Relaxed surfaces of V2O5 (C2/c)

Miller indices refer to the conventional cell with roughly a = 12.0 Å, b = 4.7 Å, c = 5.3 Å, beta = 104.3°. A slab's termination, or an adsorbate's site, needn't be the most stable one. Unless it was free, the lattice is the bulk crystal's, which may come from another functional.

A (111) slab with H added as an adsorbate (1 H, 60 O and 24 V atoms, net moment 1 μB), relaxed in r2SCAN+U with the first 28 atoms held:
85
Lattice="9.1759 0 0 1.0477 9.7963 0 0 0 23.4833" pbc="T T F"
O 5.525 1.71 5.803
O 7.365 3.786 5.857
O 2.769 8.148 6.012
O 8.94 0.212 6.209
O 4.863 5.169 6.183
O 0.868 5.834 6.452
O 2.602 1.109 6.62
O 7.513 6.361 6.627
O 5.5 8.343 6.728
V 6.333 2.608 6.811
O 0.518 3.152 6.786
V 8.43 4.807 6.787
V 3.954 9.229 6.872
V 1.901 7.043 7.076
O 2.891 3.768 7.343
O 7.921 8.843 7.409
V 1.818 2.567 7.64
V 8.492 0.184 7.711
V 4.493 4.962 7.698
V 6.854 7.637 7.673
O 7.364 1.587 7.754
O 3.143 6.278 7.896
O 5.22 3.289 8.039
O 1.028 8.104 8.13
O 8.002 4.497 8.308
O 3.655 9.067 8.445
O 5.822 5.872 8.546
O 0.739 0.933 8.569
O 3.068 1.897 9.244
O 8.107 6.906 9.228
O 1.009 3.425 9.294
O 6.06 8.338 9.311
O 3.626 4.516 9.82
O 8.734 9.465 9.824
V 1.781 0.358 10.111
O 5.559 1.395 10.126
V 4.336 2.683 10.127
V 6.897 5.271 10.072
O 1.483 6.294 10.077
V 9.447 7.594 10.099
O 5.984 3.952 10.375
O 3.983 7.027 10.544
O 1.885 8.873 10.451
O 8.006 2.155 10.633
V 0.468 3.418 10.844
V 7.071 0.849 10.932
O 8.433 4.696 10.856
V 3.012 5.754 10.873
V 5.564 8.296 10.902
O 4.392 9.595 10.905
O 1.176 1.589 11.177
O 6.293 6.418 11.193
O 3.791 2.68 11.682
O 1.736 4.196 11.748
O 8.974 7.543 11.673
O 6.916 8.959 11.785
O 4.066 5.157 12.448
O 8.183 0.218 12.452
O 2.206 6.831 12.524
O 6.012 1.599 12.629
O 4.836 7.755 12.867
O 8.719 2.779 13.031
O 2.74 9.597 13.049
V 0.339 1.046 13.305
V 2.954 3.545 13.344
O 6.658 4.516 13.278
V 5.478 5.911 13.311
V 8.105 8.282 13.342
O 1.885 2.336 13.642
O 7.088 7.023 13.612
V 3.961 8.825 13.916
V 5.482 1.36 14.141
V 1.878 6.698 14.098
O 4.268 2.97 14.201
V 7.689 3.51 14.198
O 9.539 7.501 14.276
O 2.08 4.969 14.382
O 7.522 9.492 14.36
O 3.928 0.226 14.54
O 9.201 0.786 14.821
O 5.018 5.856 14.809
O 3.074 7.754 14.986
O 6.752 2.405 15.082
H 0.489 4.504 15.065
O 8.708 4.392 15.282

A (111) slab with H added as an adsorbate (1 H, 60 O and 24 V atoms, net moment 1 μB), relaxed in r2SCAN+U with the first 28 atoms held:
85
Lattice="9.1759 0 0 1.0477 9.7963 0 0 0 23.4833" pbc="T T F"
O 5.525 1.71 5.803
O 7.365 3.786 5.857
O 2.769 8.148 6.012
O 8.94 0.212 6.209
O 4.863 5.169 6.183
O 0.868 5.834 6.452
O 2.602 1.109 6.62
O 7.513 6.361 6.627
O 5.5 8.343 6.728
V 6.333 2.608 6.811
O 0.518 3.152 6.786
V 8.43 4.807 6.787
V 3.954 9.229 6.872
V 1.901 7.043 7.076
O 2.891 3.768 7.343
O 7.921 8.843 7.409
V 1.818 2.567 7.64
V 8.492 0.184 7.711
V 4.493 4.962 7.698
V 6.854 7.637 7.673
O 7.364 1.587 7.754
O 3.143 6.278 7.896
O 5.22 3.289 8.039
O 1.028 8.104 8.13
O 8.002 4.497 8.308
O 3.655 9.067 8.445
O 5.822 5.872 8.546
O 0.739 0.933 8.569
O 3.092 1.901 9.235
O 8.112 6.895 9.218
O 1.015 3.417 9.296
O 6.057 8.334 9.305
O 3.635 4.527 9.83
O 8.741 9.451 9.828
V 1.781 0.352 10.105
O 5.559 1.385 10.134
V 4.376 2.663 10.101
V 6.901 5.275 10.076
O 1.501 6.293 10.063
V 9.465 7.574 10.073
O 5.99 3.947 10.367
O 1.889 8.868 10.455
O 8.002 2.138 10.609
O 3.988 7.027 10.578
O 8.433 4.702 10.848
V 0.481 3.432 10.857
V 3.021 5.741 10.892
V 5.555 8.296 10.896
O 4.39 9.6 10.899
V 7.103 0.83 10.951
O 1.191 1.59 11.164
O 6.299 6.419 11.201
O 3.836 2.669 11.684
O 1.739 4.226 11.728
O 9.001 7.497 11.66
O 6.899 8.97 11.774
O 8.195 0.208 12.442
O 4.054 5.154 12.482
O 2.203 6.844 12.576
O 6.039 1.585 12.68
O 8.771 2.792 12.938
O 4.846 7.778 12.887
O 2.755 9.625 13.064
V 8.15 8.252 13.21
V 0.364 1.123 13.284
V 3.092 3.471 13.275
O 6.665 4.563 13.284
V 5.495 5.928 13.335
O 1.957 2.321 13.613
O 7.111 7.067 13.643
V 4.001 8.889 13.918
V 5.673 1.248 14.232
O 4.32 2.993 14.232
V 7.724 3.519 14.177
V 1.904 6.776 14.157
O 9.608 7.52 14.355
O 3.988 0.297 14.519
O 2.064 4.93 14.454
O 7.576 9.617 14.457
O 9.197 0.91 14.802
H 1.222 4.549 14.813
O 5.026 5.889 14.83
O 3.121 7.836 15.01
O 6.72 2.404 15.127
O 8.679 4.363 15.152

A (111) slab with H added as an adsorbate (1 H, 60 O and 24 V atoms, net moment 1 μB), relaxed in r2SCAN+U with the first 28 atoms held:
85
Lattice="9.1759 0 0 1.0477 9.7963 0 0 0 23.4833" pbc="T T F"
O 5.525 1.71 5.803
O 7.365 3.786 5.857
O 2.769 8.148 6.012
O 8.94 0.212 6.209
O 4.863 5.169 6.183
O 0.868 5.834 6.452
O 2.602 1.109 6.62
O 7.513 6.361 6.627
O 5.5 8.343 6.728
V 6.333 2.608 6.811
O 0.518 3.152 6.786
V 8.43 4.807 6.787
V 3.954 9.229 6.872
V 1.901 7.043 7.076
O 2.891 3.768 7.343
O 7.921 8.843 7.409
V 1.818 2.567 7.64
V 8.492 0.184 7.711
V 4.493 4.962 7.698
V 6.854 7.637 7.673
O 7.364 1.587 7.754
O 3.143 6.278 7.896
O 5.22 3.289 8.039
O 1.028 8.104 8.13
O 8.002 4.497 8.308
O 3.655 9.067 8.445
O 5.822 5.872 8.546
O 0.739 0.933 8.569
O 3.069 1.883 9.229
O 8.14 6.906 9.218
O 1.011 3.406 9.313
O 6.083 8.337 9.304
O 3.636 4.509 9.791
O 8.746 9.449 9.822
V 1.79 0.355 10.105
O 5.573 1.391 10.094
V 4.347 2.667 10.102
V 6.908 5.266 10.064
O 1.467 6.297 10.089
V 9.482 7.581 10.065
O 5.994 3.957 10.371
O 1.897 8.864 10.448
O 3.985 7.016 10.509
O 8.022 2.147 10.601
O 8.442 4.705 10.848
V 7.082 0.853 10.918
V 0.471 3.42 10.874
V 3.062 5.731 10.878
V 5.592 8.32 10.907
O 4.405 9.6 10.892
O 1.201 1.574 11.182
O 6.312 6.442 11.175
O 3.818 2.67 11.656
O 1.755 4.198 11.75
O 8.985 7.53 11.696
O 6.927 9 11.783
O 8.225 0.204 12.429
O 4.076 5.161 12.384
O 6.08 1.617 12.6
O 2.218 6.831 12.552
O 4.842 7.772 12.809
O 8.811 2.791 12.947
O 2.777 9.633 13.086
O 6.664 4.579 13.184
V 0.347 1.131 13.262
V 2.992 3.556 13.337
V 5.517 5.916 13.253
V 8.252 8.214 13.256
O 7.114 7.113 13.587
O 1.954 2.338 13.661
V 4 8.836 13.899
V 5.518 1.426 14.115
V 1.94 6.663 14.127
O 4.334 3.001 14.165
V 7.709 3.566 14.182
O 9.553 7.543 14.253
O 2.248 4.984 14.373
O 4.021 0.192 14.506
O 7.718 9.577 14.5
O 9.155 0.86 14.785
O 5.066 5.897 14.755
H 7.502 0.158 14.866
O 3.105 7.735 14.975
O 6.747 2.424 15.084
O 8.533 4.478 15.175

A (111) slab with H added as an adsorbate (1 H, 60 O and 24 V atoms, net moment 1 μB), relaxed in r2SCAN+U with the first 28 atoms held:
85
Lattice="9.1759 0 0 1.0477 9.7963 0 0 0 23.4833" pbc="T T F"
O 5.525 1.71 5.803
O 7.365 3.786 5.857
O 2.769 8.148 6.012
O 8.94 0.212 6.209
O 4.863 5.169 6.183
O 0.868 5.834 6.452
O 2.602 1.109 6.62
O 7.513 6.361 6.627
O 5.5 8.343 6.728
V 6.333 2.608 6.811
O 0.518 3.152 6.786
V 8.43 4.807 6.787
V 3.954 9.229 6.872
V 1.901 7.043 7.076
O 2.891 3.768 7.343
O 7.921 8.843 7.409
V 1.818 2.567 7.64
V 8.492 0.184 7.711
V 4.493 4.962 7.698
V 6.854 7.637 7.673
O 7.364 1.587 7.754
O 3.143 6.278 7.896
O 5.22 3.289 8.039
O 1.028 8.104 8.13
O 8.002 4.497 8.308
O 3.655 9.067 8.445
O 5.822 5.872 8.546
O 0.739 0.933 8.569
O 3.056 1.896 9.242
O 8.118 6.899 9.218
O 0.998 3.41 9.328
O 6.066 8.347 9.308
O 3.633 4.516 9.815
O 8.73 9.464 9.81
V 1.775 0.359 10.111
O 5.565 1.399 10.115
V 4.326 2.694 10.118
V 6.899 5.286 10.066
O 1.489 6.277 10.081
V 9.472 7.572 10.083
O 5.995 3.966 10.374
O 1.88 8.866 10.446
O 3.984 7.035 10.528
O 8.008 2.151 10.621
V 7.06 0.841 10.9
V 0.443 3.411 10.877
O 8.444 4.7 10.863
V 3.04 5.757 10.891
V 5.565 8.319 10.899
O 4.383 9.608 10.9
O 1.179 1.572 11.195
O 6.305 6.44 11.184
O 3.801 2.678 11.664
O 8.99 7.52 11.66
O 1.767 4.179 11.791
O 6.895 9.009 11.783
O 4.093 5.174 12.41
O 8.163 0.217 12.452
O 2.207 6.835 12.542
O 5.983 1.611 12.666
O 4.825 7.782 12.848
O 8.787 2.795 12.949
O 2.731 9.64 13.082
V 8.141 8.251 13.247
V 0.3 1.103 13.274
V 2.883 3.605 13.341
O 6.651 4.53 13.252
V 5.501 5.918 13.301
O 7.082 7.063 13.625
O 1.907 2.355 13.679
V 3.98 8.868 13.895
V 1.909 6.707 14.128
V 5.43 1.517 14.174
O 4.297 2.945 14.183
V 7.699 3.52 14.185
O 9.595 7.485 14.331
O 2.205 4.952 14.363
O 4.01 0.269 14.486
O 7.591 9.617 14.567
O 9.117 0.89 14.804
O 5.013 5.86 14.79
O 3.123 7.805 14.977
H 7.308 0.074 15.107
O 6.648 2.365 15.122
O 8.518 4.403 15.197

A (111) slab with H added as an adsorbate (1 H, 60 O and 24 V atoms, net moment 1 μB), relaxed in r2SCAN+U with the first 28 atoms held:
85
Lattice="9.1759 0 0 1.0477 9.7963 0 0 0 23.4833" pbc="T T F"
O 5.525 1.71 5.803
O 7.365 3.786 5.857
O 2.769 8.148 6.012
O 8.94 0.212 6.209
O 4.863 5.169 6.183
O 0.868 5.834 6.452
O 2.602 1.109 6.62
O 7.513 6.361 6.627
O 5.5 8.343 6.728
V 6.333 2.608 6.811
O 0.518 3.152 6.786
V 8.43 4.807 6.787
V 3.954 9.229 6.872
V 1.901 7.043 7.076
O 2.891 3.768 7.343
O 7.921 8.843 7.409
V 1.818 2.567 7.64
V 8.492 0.184 7.711
V 4.493 4.962 7.698
V 6.854 7.637 7.673
O 7.364 1.587 7.754
O 3.143 6.278 7.896
O 5.22 3.289 8.039
O 1.028 8.104 8.13
O 8.002 4.497 8.308
O 3.655 9.067 8.445
O 5.822 5.872 8.546
O 0.739 0.933 8.569
O 3.073 1.895 9.249
O 8.121 6.908 9.226
O 0.998 3.411 9.31
O 6.067 8.342 9.301
O 3.626 4.513 9.825
O 8.746 9.462 9.8
V 1.784 0.355 10.11
O 5.57 1.391 10.134
V 4.35 2.672 10.127
V 6.898 5.274 10.065
O 1.473 6.292 10.08
V 9.468 7.581 10.089
O 5.987 3.956 10.371
O 1.885 8.866 10.449
O 3.982 7.033 10.516
O 8.011 2.143 10.622
O 8.425 4.704 10.847
V 7.091 0.821 10.921
V 0.443 3.41 10.86
V 3.038 5.761 10.88
V 5.582 8.316 10.899
O 4.395 9.6 10.905
O 1.19 1.575 11.178
O 6.298 6.435 11.186
O 3.839 2.664 11.695
O 8.978 7.55 11.684
O 1.716 4.201 11.762
O 6.925 8.994 11.758
O 8.168 0.217 12.441
O 4.093 5.169 12.409
O 2.228 6.828 12.527
O 5.991 1.599 12.694
O 4.851 7.779 12.849
O 8.786 2.788 12.953
O 2.731 9.61 13.087
V 2.893 3.542 13.236
O 6.642 4.508 13.218
V 0.332 1.105 13.301
V 5.51 5.905 13.264
V 8.199 8.253 13.321
O 7.125 7.052 13.583
O 1.913 2.315 13.671
V 3.986 8.849 13.904
V 1.927 6.69 14.112
V 5.597 1.286 14.22
V 7.688 3.499 14.168
O 9.546 7.579 14.261
O 4.351 2.935 14.395
O 2.194 5.051 14.403
O 7.545 9.534 14.38
O 3.973 0.257 14.524
O 9.136 0.882 14.812
O 5.061 5.843 14.773
O 3.137 7.761 14.981
O 6.693 2.315 15.138
H 4.542 3.492 15.158
O 8.494 4.409 15.169

A (111) slab (60 O and 24 V atoms), relaxed in r2SCAN+U with the first 28 atoms held:
84
Lattice="9.1759 0 0 1.0477 9.7963 0 0 0 23.4833" pbc="T T F"
O 5.525 1.71 5.803
O 7.365 3.786 5.857
O 2.769 8.148 6.012
O 8.94 0.212 6.209
O 4.863 5.169 6.183
O 0.868 5.834 6.452
O 2.602 1.109 6.62
O 7.513 6.361 6.627
O 5.5 8.343 6.728
V 6.333 2.608 6.811
O 0.518 3.152 6.786
V 8.43 4.807 6.787
V 3.954 9.229 6.872
V 1.901 7.043 7.076
O 2.891 3.768 7.343
O 7.921 8.843 7.409
V 1.818 2.567 7.64
V 8.492 0.184 7.711
V 4.493 4.962 7.698
V 6.854 7.637 7.673
O 7.364 1.587 7.754
O 3.143 6.278 7.896
O 5.22 3.289 8.039
O 1.028 8.104 8.13
O 8.002 4.497 8.308
O 3.655 9.067 8.445
O 5.822 5.872 8.546
O 0.739 0.933 8.569
O 3.073 1.893 9.242
O 8.12 6.911 9.227
O 1.007 3.412 9.306
O 6.061 8.339 9.301
O 3.631 4.517 9.807
O 8.747 9.461 9.798
V 1.782 0.358 10.109
O 5.56 1.389 10.136
V 4.349 2.67 10.121
V 6.901 5.271 10.07
O 1.473 6.294 10.081
V 9.468 7.582 10.086
O 5.988 3.954 10.372
O 3.977 7.024 10.535
O 1.886 8.869 10.451
O 8.002 2.143 10.613
O 8.431 4.708 10.85
V 7.093 0.825 10.918
V 0.47 3.426 10.866
V 3.035 5.738 10.877
V 5.574 8.312 10.898
O 4.391 9.601 10.903
O 1.185 1.582 11.179
O 6.294 6.432 11.189
O 3.811 2.686 11.68
O 1.743 4.207 11.742
O 8.982 7.554 11.686
O 6.922 8.983 11.757
O 8.17 0.229 12.44
O 4.077 5.163 12.416
O 2.209 6.829 12.542
O 5.989 1.596 12.678
O 8.775 2.811 12.944
O 4.839 7.791 12.857
O 2.722 9.617 13.092
O 6.629 4.512 13.231
V 0.328 1.14 13.288
V 3.006 3.531 13.347
V 5.502 5.914 13.272
V 8.194 8.252 13.309
O 1.93 2.33 13.641
O 7.123 7.052 13.576
V 3.965 8.851 13.911
V 1.914 6.665 14.115
V 5.571 1.281 14.201
O 4.301 2.951 14.205
V 7.662 3.491 14.175
O 9.543 7.55 14.261
O 2.219 4.989 14.367
O 7.53 9.533 14.361
O 3.95 0.262 14.537
O 9.132 0.936 14.803
O 5.056 5.888 14.774
O 3.098 7.745 14.975
O 6.631 2.313 15.128
O 8.468 4.391 15.183
